Relaxed structures: VPt2Pd6

In VPt2Pd6, one Pt atom in 6 was replaced by Co, Ni or Cu. All runs used one cell of 27 atoms, in which the atoms and the lattice relaxed.

VPt2Pd6 (Fmmm), relaxed in PBEsol:
{"group": "Fmmm", "cell": {"a": 3.843, "b": 11.596, "c": 11.628}, "sites": [["Pd", "8h", 0, 0.1637, 0.5], ["Pd", "16m", 0, 0.164, 0.165], ["Pt", "8i", 0, 0, 0.3402], ["V", "4a", 0, 0, 0]]}

VPt2Pd6 (Fmmm), relaxed in HSE06:
{"group": "Fmmm", "cell": {"a": 3.86, "b": 11.613, "c": 11.732}, "sites": [["Pd", "8h", 0, 0.1632, 0.5], ["Pd", "16m", 0, 0.1633, 0.1645], ["Pt", "8i", 0, 0, 0.3412], ["V", "4a", 0, 0, 0]]}

Co substituting for Pt in VPt2Pd6 (Fmmm), 1 in 6, spin-polarized, relaxed in r2SCAN (doubtful):
{"group": "Fmm2", "cell": {"a": 11.579, "b": 11.651, "c": 11.718}, "sites": [["Co", "4a", 0, 0, 0.6632], ["Pd", "8d", 0.1532, 0, 0.8295], ["Pd", "8d", 0.1631, 0, 0.499], ["Pd", "8d", 0.1673, 0, 0.1688], ["Pd", "16e", 0.1582, 0.1644, 0.6689], ["Pd", "16e", 0.1646, 0.1664, 0.999], ["Pd", "16e", 0.1666, 0.1651, 0.333], ["Pt", "4a", 0, 0, 0.9964], ["Pt", "8c", 0, 0.1649, 0.175], ["Pt", "8c", 0, 0.1662, 0.4927], ["V", "4a", 0, 0, 0.333], ["V", "8c", 0, 0.1731, 0.8369]]}

Co substituting for Pt in VPt2Pd6 (Fmmm), 1 in 6, spin-polarized, relaxed in PBEsol:
{"group": "Fmm2", "cell": {"a": 11.525, "b": 11.531, "c": 11.591}, "sites": [["Co", "4a", 0, 0, 0.997], ["Pd", "8c", 0, 0.1565, 0.8363], ["Pd", "8c", 0, 0.163, 0.1672], ["Pd", "8c", 0, 0.166, 0.4982], ["Pd", "16e", 0.1644, 0.1596, 0.9979], ["Pd", "16e", 0.1658, 0.1653, 0.3336], ["Pd", "16e", 0.1666, 0.1645, 0.6679], ["Pt", "4a", 0, 0, 0.6717], ["Pt", "8d", 0.1656, 0, 0.1729], ["Pt", "8d", 0.1661, 0, 0.4926], ["V", "4a", 0, 0, 0.3327], ["V", "8d", 0.1681, 0, 0.8334]]}

Ni substituting for Pt in VPt2Pd6 (Fmmm), 1 in 6, spin-polarized, relaxed in r2SCAN (doubtful):
{"group": "Fmm2", "cell": {"a": 11.574, "b": 11.621, "c": 11.718}, "sites": [["Ni", "4a", 0, 0, 0.6633], ["Pd", "8d", 0.1534, 0, 0.8305], ["Pd", "8d", 0.1635, 0, 0.4978], ["Pd", "8d", 0.1677, 0, 0.1691], ["Pd", "16e", 0.1576, 0.1636, 0.669], ["Pd", "16e", 0.1645, 0.1665, 0.999], ["Pd", "16e", 0.1665, 0.1656, 0.3328], ["Pt", "4a", 0, 0, 0.9977], ["Pt", "8c", 0, 0.1652, 0.1752], ["Pt", "8c", 0, 0.1661, 0.4921], ["V", "4a", 0, 0, 0.3332], ["V", "8c", 0, 0.1717, 0.8365]]}

Ni substituting for Pt in VPt2Pd6 (Fmmm), 1 in 6, spin-polarized, relaxed in PBEsol:
{"group": "Fmm2", "cell": {"a": 11.51, "b": 11.53, "c": 11.589}, "sites": [["Ni", "4a", 0, 0, 0.9966], ["Pd", "8c", 0, 0.1569, 0.8363], ["Pd", "8c", 0, 0.1632, 0.1676], ["Pd", "8c", 0, 0.1662, 0.4979], ["Pd", "16e", 0.1647, 0.16, 0.998], ["Pd", "16e", 0.1659, 0.1652, 0.3335], ["Pd", "16e", 0.1666, 0.1644, 0.668], ["Pt", "4a", 0, 0, 0.6712], ["Pt", "8d", 0.1657, 0, 0.1729], ["Pt", "8d", 0.1657, 0, 0.4927], ["V", "4a", 0, 0, 0.3325], ["V", "8d", 0.1672, 0, 0.8337]]}

Cu substituting for Pt in VPt2Pd6 (Fmmm), 1 in 6, relaxed in r2SCAN:
{"group": "Fmm2", "cell": {"a": 11.568, "b": 11.636, "c": 11.711}, "sites": [["Cu", "4a", 0, 0, 0.6611], ["Pd", "8d", 0.1517, 0, 0.8294], ["Pd", "8d", 0.1634, 0, 0.498], ["Pd", "8d", 0.1684, 0, 0.1693], ["Pd", "16e", 0.1578, 0.1652, 0.6694], ["Pd", "16e", 0.1643, 0.1662, 0.9988], ["Pd", "16e", 0.1669, 0.1652, 0.333], ["Pt", "4a", 0, 0, 0.998], ["Pt", "8c", 0, 0.1642, 0.1758], ["Pt", "8c", 0, 0.1668, 0.4916], ["V", "4a", 0, 0, 0.3334], ["V", "8c", 0, 0.1734, 0.8373]]}

Cu substituting for Pt in VPt2Pd6 (Fmmm), 1 in 6, relaxed in PBEsol:
{"group": "Fmm2", "cell": {"a": 11.507, "b": 11.542, "c": 11.615}, "sites": [["Cu", "4a", 0, 0, 0.6627], ["Pd", "8d", 0.1539, 0, 0.8299], ["Pd", "8d", 0.1637, 0, 0.4983], ["Pd", "8d", 0.1676, 0, 0.169], ["Pd", "16e", 0.1591, 0.1651, 0.6691], ["Pd", "16e", 0.1646, 0.1663, 0.9989], ["Pd", "16e", 0.1661, 0.1655, 0.3331], ["Pt", "4a", 0, 0, 0.997], ["Pt", "8c", 0, 0.1651, 0.1746], ["Pt", "8c", 0, 0.1667, 0.4926], ["V", "4a", 0, 0, 0.3335], ["V", "8c", 0, 0.1719, 0.8369]]}

Cu substituting for Pt in VPt2Pd6 (Fmmm), 1 in 6, relaxed in HSE06:
{"group": "Fmm2", "cell": {"a": 11.478, "b": 11.669, "c": 11.721}, "sites": [["Cu", "4a", 0, 0, 0.6579], ["Pd", "8d", 0.1474, 0, 0.8297], ["Pd", "8d", 0.1631, 0, 0.4968], ["Pd", "8d", 0.1697, 0, 0.1697], ["Pd", "16e", 0.1565, 0.1656, 0.67], ["Pd", "16e", 0.1637, 0.166, 0.9985], ["Pd", "16e", 0.1676, 0.1647, 0.3329], ["Pt", "4a", 0, 0, 0.0019], ["Pt", "8c", 0, 0.1633, 0.1771], ["Pt", "8c", 0, 0.1677, 0.4903], ["V", "4a", 0, 0, 0.333], ["V", "8c", 0, 0.178, 0.8372]]}
